Relaxed crystal structures

Tl2PbHfS4 (C2/c), relaxed in r2SCAN+rVV10:
{"group": "C2/c", "cell": {"a": 15.46, "b": 8.229, "c": 6.722, "beta": 109.22}, "sites": [["Tl", "8f", 0.2492, 0.1257, 0.2308], ["Pb", "4e", 0, 0.8769, 0.25], ["Hf", "4e", 0, 0.379, 0.25], ["S", "8f", 0.0957, 0.3977, 0.0028], ["S", "8f", 0.1068, 0.1638, 0.4634]]}

Tl2YBiSe4 (C2/c), relaxed in r2SCAN+rVV10:
{"group": "C2/c", "cell": {"a": 15.994, "b": 8.41, "c": 7.263, "beta": 107.72}, "sites": [["Tl", "8f", 0.2496, 0.1255, 0.2472], ["Bi", "4e", 0, 0.8733, 0.25], ["Y", "4e", 0, 0.3763, 0.25], ["Se", "8f", 0.105, 0.3804, 0.9913], ["Se", "8f", 0.1064, 0.1299, 0.4827]]}

Tl2MgHfS4 (C2/c), relaxed in r2SCAN+rVV10:
{"group": "C2/c", "cell": {"a": 15.545, "b": 7.543, "c": 6.478, "beta": 106.36}, "sites": [["Tl", "8f", 0.2472, 0.1264, 0.2462], ["Mg", "4e", 0, 0.8787, 0.25], ["Hf", "4e", 0, 0.3671, 0.25], ["S", "8f", 0.0939, 0.382, 0.984], ["S", "8f", 0.096, 0.1315, 0.476]]}

Tl2MgThS4 (C2/c), relaxed in r2SCAN+rVV10:
{"group": "C2/c", "cell": {"a": 15.676, "b": 7.9, "c": 6.898, "beta": 106.7}, "sites": [["Tl", "8f", 0.2547, 0.1266, 0.2458], ["Th", "4e", 0, 0.8558, 0.25], ["Mg", "4e", 0, 0.3794, 0.25], ["S", "8f", 0.0982, 0.3895, 0.991], ["S", "8f", 0.0995, 0.1266, 0.4745]]}

Tl2PbHfS4 (P2/m), relaxed in r2SCAN+rVV10:
{"group": "P2/m", "cell": {"a": 7.09, "b": 3.884, "c": 7.645, "beta": 106.03}, "sites": [["Hf", "1a", 0, 0, 0], ["Pb", "1e", 0.5, 0.5, 0], ["Tl", "1f", 0, 0.5, 0.5], ["Tl", "1g", 0.5, 0, 0.5], ["S", "2n", 0.2027, 0.5, 0.1932], ["S", "2m", 0.7729, 0, 0.2047]]}
